Relaxed structures from a DFT study of interstitial H near the interface of Si3N4 on Si(001)

They can include metastable forms and reference structures, such as a clean host or a free molecule. Learned potentials proposed many of the starting structures, and made any amorphous part.

A periodic cell (H37N144Si326, charge -1), relaxed in HSE06:
507
Lattice="11.5491 11.5491 0 -11.5491 11.5491 0 0.5542 0.4135 28.1478" pbc="T T T"
Si -4.992 8.939 0.027
Si 6.558 8.938 0.028
N -4.68 15.075 0.037
N 6.865 15.077 0.042
N -0.136 5.007 0.114
N -4.999 10.627 0.122
N 6.554 10.625 0.127
N -0.139 16.548 0.102
H 0.083 17.526 0.238
H 0.083 5.985 0.253
N -7.504 15.495 0.467
N 4.04 15.491 0.468
N -7.394 11.772 0.576
N 4.154 11.769 0.574
Si -1.84 11.998 0.801
Si 9.708 11.999 0.804
Si -1.624 4.545 0.983
Si -1.833 8.469 0.959
Si -1.623 16.091 0.977
Si -1.832 20.018 0.963
Si 2.491 3.465 1.145
Si 2.484 15.009 1.14
Si -9.001 11.52 1.238
Si 2.546 11.518 1.233
Si -5.904 15.349 1.213
Si 5.64 15.348 1.217
Si 2.822 7.721 1.351
Si -5.906 11.406 1.409
Si 5.641 11.405 1.41
Si 2.822 19.27 1.352
Si -6.333 7.831 1.556
Si 5.216 7.83 1.556
Si -1.584 2.362 2.222
Si -1.584 13.909 2.219
Si 2.128 17.205 2.349
Si 2.13 5.658 2.352
Si -1.775 6.386 2.373
Si -1.773 17.932 2.37
Si -5.66 5.805 2.514
Si -1.916 10.199 2.484
Si 9.633 10.2 2.486
Si -5.658 17.354 2.513
Si -9.381 9.64 2.585
Si 2.167 9.639 2.583
Si -5.558 13.462 2.575
Si 5.989 13.46 2.576
Si -9.277 13.357 2.706
Si 2.269 13.353 2.703
Si -5.83 9.676 2.934
Si 5.718 9.676 2.934
Si 0.186 6.054 3.703
Si -3.515 13.708 3.726
Si 8.033 13.708 3.727
Si 0.186 17.602 3.702
Si 0.204 2.149 3.789
Si -3.67 6.05 3.774
Si 0.101 9.881 3.769
Si 0.203 13.697 3.788
Si -3.668 17.598 3.773
Si 0.101 21.431 3.771
Si 3.972 5.769 3.891
Si 3.969 17.319 3.89
Si -3.722 9.848 3.956
Si 7.826 9.848 3.957
Si -7.4 13.478 4.059
Si 4.146 13.477 4.058
Si -7.704 9.736 4.226
Si 3.843 9.735 4.226
Si -3.619 4.078 5.119
Si 0.183 4.109 5.114
Si 0.171 7.925 5.144
Si -3.618 15.626 5.119
Si 0.183 15.657 5.113
Si 0.17 19.474 5.143
Si 0.167 0.225 5.196
Si -3.694 7.886 5.244
Si 7.856 7.885 5.244
Si -3.654 11.818 5.229
Si 0.167 11.773 5.195
Si 7.894 11.818 5.23
Si 3.953 7.699 5.319
Si -7.499 15.475 5.305
Si 4.049 15.475 5.304
Si 3.953 19.248 5.319
Si -7.541 11.672 5.499
Si 4.006 11.671 5.498
Si -1.72 4.059 6.519
Si -1.72 15.606 6.519
Si 2.065 4.033 6.566
Si -5.616 7.84 6.602
Si 2.025 7.847 6.616
Si 5.932 7.839 6.602
Si -1.737 7.86 6.556
Si -1.737 11.729 6.602
Si 9.811 11.729 6.602
Si -5.527 15.581 6.564
Si 2.065 15.582 6.566
Si 6.021 15.581 6.563
Si -1.737 19.408 6.555
Si 2.024 19.397 6.614
Si -5.534 11.735 6.689
Si 6.014 11.735 6.688
Si -9.534 11.754 6.69
Si 2.014 11.753 6.691
Si -1.736 2.151 7.918
Si -1.734 5.95 7.939
Si -1.735 13.699 7.92
Si -1.735 17.497 7.939
Si 2.041 2.156 7.989
Si -5.579 5.933 7.962
Si 2.057 5.934 7.964
Si 5.97 5.932 7.963
Si -9.479 9.769 7.976
Si -5.574 9.757 7.978
Si -1.739 9.77 7.954
Si 2.07 9.769 7.978
Si 5.973 9.756 7.977
Si 9.808 9.769 7.953
Si -5.57 13.697 7.984
Si 2.04 13.704 7.989
Si 5.978 13.697 7.983
Si 2.057 17.484 7.963
Si 0.164 5.936 9.341
Si -3.659 5.952 9.315
Si 4.012 5.958 9.291
Si -3.66 9.744 9.342
Si 7.886 9.741 9.341
Si -7.528 9.776 9.307
Si 4.021 9.776 9.309
Si -7.539 13.706 9.297
Si -3.638 13.701 9.319
Si 4.009 13.705 9.297
Si 7.911 13.702 9.317
Si -3.66 17.498 9.315
Si 0.164 17.482 9.339
Si 4.012 17.509 9.289
Si 0.138 2.152 9.35
Si 0.17 9.748 9.356
Si 0.139 13.7 9.352
Si 0.169 21.296 9.353
Si -7.53 11.736 10.597
Si -3.654 11.736 10.608
Si 0.17 11.727 10.632
Si 4.018 11.736 10.599
Si 7.894 11.736 10.603
Si 11.718 11.727 10.628
Si -3.666 4.069 10.715
Si 0.168 4.063 10.743
Si 4.003 4.071 10.687
Si -3.67 7.825 10.742
Si 4.016 7.849 10.704
Si 7.873 7.821 10.74
Si -3.665 15.615 10.718
Si 0.168 15.611 10.745
Si 3.999 15.622 10.682
Si 0.179 19.369 10.748
Si 4.019 19.4 10.702
Si 0.18 7.821 10.752
Si -5.597 11.774 11.924
Si 5.954 11.775 11.922
Si -1.746 11.678 11.973
Si 9.8 11.676 11.967
Si -9.443 11.757 11.958
Si 2.106 11.758 11.964
Si -5.628 15.631 12.048
Si 5.917 15.636 12.04
Si -1.75 4.076 12.091
Si 2.112 4.082 12.097
Si -5.623 7.838 12.1
Si -1.749 7.793 12.116
Si 2.12 7.837 12.127
Si 5.921 7.83 12.102
Si -1.75 15.621 12.095
Si 2.112 15.63 12.098
Si -1.752 19.336 12.108
Si 2.121 19.382 12.122
Si -5.563 9.878 13.284
Si 2.075 9.861 13.339
Si 5.98 9.873 13.276
Si -1.732 13.612 13.277
Si 9.81 13.613 13.267
Si -5.657 13.672 13.322
Si 5.885 13.679 13.313
Si 2.078 21.408 13.33
Si 2.149 2.106 13.354
Si -1.745 9.768 13.367
Si 9.798 9.762 13.355
Si 2.149 13.657 13.36
Si 5.889 17.469 13.55
Si -1.744 5.921 13.595
Si 2.14 5.933 13.602
Si 5.888 5.911 13.561
Si -1.745 17.471 13.592
Si 2.141 17.483 13.6
Si -3.685 13.56 14.539
Si 7.857 13.574 14.527
Si 0.181 2.03 14.594
Si -7.499 10.025 14.571
Si 4.053 10.032 14.57
Si 0.186 13.58 14.609
Si 7.866 9.742 14.678
Si -3.678 9.753 14.691
Si 0.163 9.795 14.732
Si 0.161 21.33 14.712
Si -7.52 13.744 14.792
Si 4.033 13.748 14.793
Si -3.736 5.847 14.917
Si -3.731 17.39 14.923
Si 0.213 5.934 14.989
Si 0.211 17.471 14.984
Si 4.031 5.924 15.107
Si 4.039 17.483 15.098
Si 7.846 11.727 15.921
Si -7.431 8.223 15.97
Si 4.125 8.217 15.955
Si -3.669 11.727 15.959
Si 0.1 11.742 16.047
Si 11.645 11.729 16.015
Si 0.175 3.796 16.099
Si -3.774 7.87 16.139
Si 7.778 7.868 16.145
Si -7.529 11.831 16.126
Si 3.993 11.835 16.129
Si -3.675 15.281 16.081
Si 7.869 15.29 16.08
Si 0.19 15.35 16.112
Si 0.291 19.527 16.24
Si 0.295 7.986 16.253
Si -7.55 15.359 16.574
Si 4.01 15.392 16.552
H -1.942 9.788 17.14
H 9.623 9.805 17.118
Si -1.747 3.154 17.281
Si -1.811 8.297 17.312
Si -1.832 12.213 17.345
Si 9.687 12.23 17.275
Si -1.743 14.692 17.288
Si -1.801 19.865 17.303
Si 2.381 8.69 17.387
Si -5.512 11.703 17.391
Si 6.016 11.707 17.375
Si -9.555 11.79 17.393
Si 1.985 11.824 17.441
Si 2.354 20.228 17.393
Si -5.642 8.531 17.458
Si 5.905 8.529 17.452
Si 6.169 14.769 17.644
Si 1.814 3.313 17.736
Si -5.377 14.766 17.651
Si 1.868 14.903 17.734
N -5.465 10.131 18.17
N 6.086 10.133 18.153
N -9.436 10.249 18.248
N 2.148 10.232 18.221
N 6.274 13.102 18.45
N 1.629 1.641 18.471
N 2.778 7.425 18.521
N -5.276 13.104 18.462
N 1.757 13.295 18.453
N 2.771 18.983 18.545
N -5.903 7.373 18.726
N 5.652 7.379 18.727
H -5.17 6.676 18.807
H 6.378 6.674 18.798
N -1.741 3.989 18.872
N 1.337 4.52 18.945
H 0.054 7.186 18.856
H -4.725 10.089 18.882
H 6.819 10.098 18.868
H 0.458 11.612 18.865
N -1.759 15.563 18.854
N -4.902 15.884 18.947
N 6.654 15.877 18.949
N 1.339 16.098 18.949
H 0.039 18.755 18.893
N 4.018 5.106 19.432
Si 4.174 6.841 19.398
Si 9.941 11.144 19.387
N 4.019 16.648 19.44
Si 4.177 18.379 19.405
N -0.403 21.432 19.427
Si 1.36 7.382 19.518
N -0.47 9.783 19.501
Si -1.621 11.111 19.498
Si 1.36 18.881 19.541
Si -1.781 8.663 19.629
Si -1.707 20.255 19.614
Si -3.319 4.052 19.673
Si 1.198 10.23 19.736
Si -3.32 15.618 19.67
Si -0.219 15.758 19.736
Si -0.215 4.244 19.759
Si 1.256 21.701 19.782
Si 0.789 1.366 20.037
Si 0.695 12.779 19.954
N -2.857 10.023 20.121
N 8.773 10.065 20.119
N 10.681 12.41 20.207
Si -5.136 13.25 20.22
Si 6.418 13.237 20.211
Si 5.372 15.847 20.192
Si -6.183 15.856 20.191
Si 2.465 4.929 20.257
Si 2.466 16.451 20.266
H 10.06 13.187 20.399
N 1.66 8.783 20.496
N -0.972 12.321 20.452
N 1.648 20.287 20.543
N -3.739 14.187 20.624
N 7.836 14.153 20.609
N 0.436 14.392 20.58
N 0.503 2.917 20.654
N -6.45 14.261 20.707
N 5.119 14.254 20.711
N 1.738 6.37 20.798
N -9.946 11.539 20.798
N 1.62 11.528 20.849
N 1.75 17.893 20.828
H 3.987 10.216 20.913
H -7.547 10.257 20.888
H -1.57 13.017 20.876
N -2.302 7.723 21.009
H 6.145 8.667 21.049
N -2.225 19.304 20.988
N -3.153 5.023 21.094
H -5.462 8.64 21.104
N -3.15 16.603 21.087
N 4.151 7.187 21.172
N 4.163 18.722 21.181
N -0.599 5.054 21.272
N -0.585 16.581 21.253
Si 2.573 7.774 21.497
N -5.557 12.12 21.51
N 6.009 12.114 21.508
Si 2.588 19.28 21.527
H -5.023 5.783 21.606
Si -3.227 9.189 21.611
Si 8.37 9.211 21.596
H -5.026 17.34 21.6
Si -1.961 6.131 21.696
N 6.646 9.228 21.734
N -5.775 16.664 21.662
N 5.782 16.651 21.665
Si -1.926 17.683 21.678
N 3.081 4.399 21.806
N -4.951 9.213 21.771
N 3.092 15.923 21.808
N -7.56 10.413 21.895
N 4.009 10.397 21.916
Si -0.3 3.476 22.039
Si -0.295 14.981 21.991
Si -3.247 15.146 21.994
Si 8.311 15.113 21.993
Si 4.276 5.726 22.198
Si -8.896 11.488 22.227
Si 2.66 11.478 22.234
Si -6.663 13.349 22.159
Si 4.902 13.338 22.163
Si 4.283 17.248 22.204
Si -5.85 10.584 22.301
Si 5.716 10.576 22.292
N -1.757 2.749 22.38
H 0.031 8.728 22.441
N -8.378 13.137 22.361
N 3.201 13.122 22.384
N -1.774 14.32 22.382
H 0.054 20.286 22.469
Si 2.507 3.124 22.824
H -0.531 11.567 22.8
H 11.023 11.576 22.812
Si 2.514 14.643 22.821
N -0.246 7.958 23.037
N -0.231 19.506 23.049
N 2.41 8.095 23.098
N 2.419 19.638 23.114
N 0.826 3.051 23.214
N -2.59 9.529 23.235
N 8.983 9.536 23.229
N 0.827 14.574 23.183
N -2.259 6.403 23.43
N -2.252 17.961 23.415
N 8.012 15.342 23.706
N -3.551 15.357 23.708
Si -1.732 8.077 23.821
N 2.106 10.85 23.822
N -9.455 10.852 23.802
N -0.661 11.521 23.812
N 10.892 11.529 23.82
N -6.109 13.58 23.82
N 5.458 13.578 23.823
Si -1.722 19.627 23.822
N 4.222 5.953 23.912
Si 1.11 7.436 23.915
N -3.325 12.491 23.872
N 8.233 12.486 23.875
Si -2.441 13.961 23.903
Si 9.122 13.952 23.907
N 4.222 17.49 23.912
Si 1.118 18.98 23.933
N -5.496 10.828 24.012
N 6.069 10.816 24.007
N 1.369 5.796 24.099
N 1.375 17.34 24.094
Si -2.319 11.073 24.178
Si 9.234 11.072 24.185
H 4.424 7.926 24.252
Si 2.665 9.26 24.304
H 4.425 19.481 24.254
Si 2.667 20.812 24.31
N 3.082 3.531 24.37
N 3.079 15.067 24.37
Si -3.152 5.31 24.482
H 0.607 5.285 24.53
Si -4.96 12.431 24.45
Si 6.597 12.423 24.452
H 0.607 16.819 24.501
Si -3.148 16.871 24.476
Si 2.835 5.206 24.744
N -7.253 8.835 24.699
N 4.294 8.828 24.699
Si 2.835 16.74 24.742
Si 0.452 2.755 24.838
Si 0.798 11.539 24.769
Si 0.448 14.295 24.814
Si 0.802 23.098 24.775
N -4.504 6.277 24.895
N -4.5 17.837 24.892
Si 5.495 5.639 25.012
Si 5.491 17.18 25.016
N -1.253 2.519 25.071
N -1.259 14.07 25.059
Si -7.086 14.341 25.066
Si 4.465 14.331 25.063
N 1.399 8.44 25.309
Si -5.989 9.772 25.29
Si 5.559 9.767 25.285
N 1.406 19.995 25.319
N 1.3 1.491 25.537
N -1.451 8.397 25.547
N 1.291 13.036 25.53
N -1.446 19.948 25.548
N -6.318 15.688 25.786
N 5.227 15.68 25.788
N 0.406 4.09 25.906
N -2.746 10.83 25.857
N 8.811 10.827 25.861
N 0.411 15.632 25.887
N -2.432 4.875 26.02
N -2.424 16.434 26.012
N 0.336 10.718 26.145
N 0.345 22.271 26.147
Si 0.112 9.041 26.246
N 6.581 12.546 26.196
N -4.971 12.555 26.195
Si -1.228 15.274 26.241
Si -1.232 3.722 26.256
N -4.566 8.829 26.284
N 6.988 8.829 26.287
Si -2.728 9.219 26.349
N -7.62 13.275 26.315
N 3.927 13.264 26.31
Si 0.113 20.595 26.251
Si -4.779 7.061 26.443
Si 6.774 7.063 26.444
Si 8.823 9.216 26.353
N 2.819 5.335 26.489
N -6.789 10.573 26.534
N 4.767 10.565 26.536
N 2.817 16.88 26.486
N 5.197 6.513 26.564
N 5.193 18.057 26.565
Si -9.236 13.265 26.943
Si 2.308 13.258 26.932
H -7.511 10.037 26.992
H 4.03 10.034 26.977
Si -3.548 11.928 27.034
Si 8.002 11.925 27.038
Si -6.507 12.179 27.003
Si 5.041 12.172 27.001
Si 4.444 5.059 27.067
Si 4.441 16.603 27.068
Si 1.426 4.57 27.164
Si 1.424 16.11 27.152
H -1.281 3.242 27.639
H -1.279 14.795 27.625
Si -2.965 5.077 27.683
N -3.761 6.576 27.696
Si -2.961 16.625 27.677
N -3.759 18.123 27.696
Si 0.445 11.072 27.82
Si 0.447 22.626 27.825
N 2.072 3.181 27.942
N -2.519 12.864 27.909
N 9.031 12.864 27.91
N 2.07 14.723 27.934
N 0.049 9.249 28.018
N -9.515 11.886 28.001
N 2.032 11.881 27.995
N 0.049 20.804 28.02
H -3.164 7.309 28.065
H 2.996 8.316 28.069
N -2.709 8.991 28.058
N 8.841 8.989 28.062
H -3.788 14.522 28.131
H 7.755 14.523 28.132
H -3.163 18.855 28.07
H 2.996 19.869 28.07
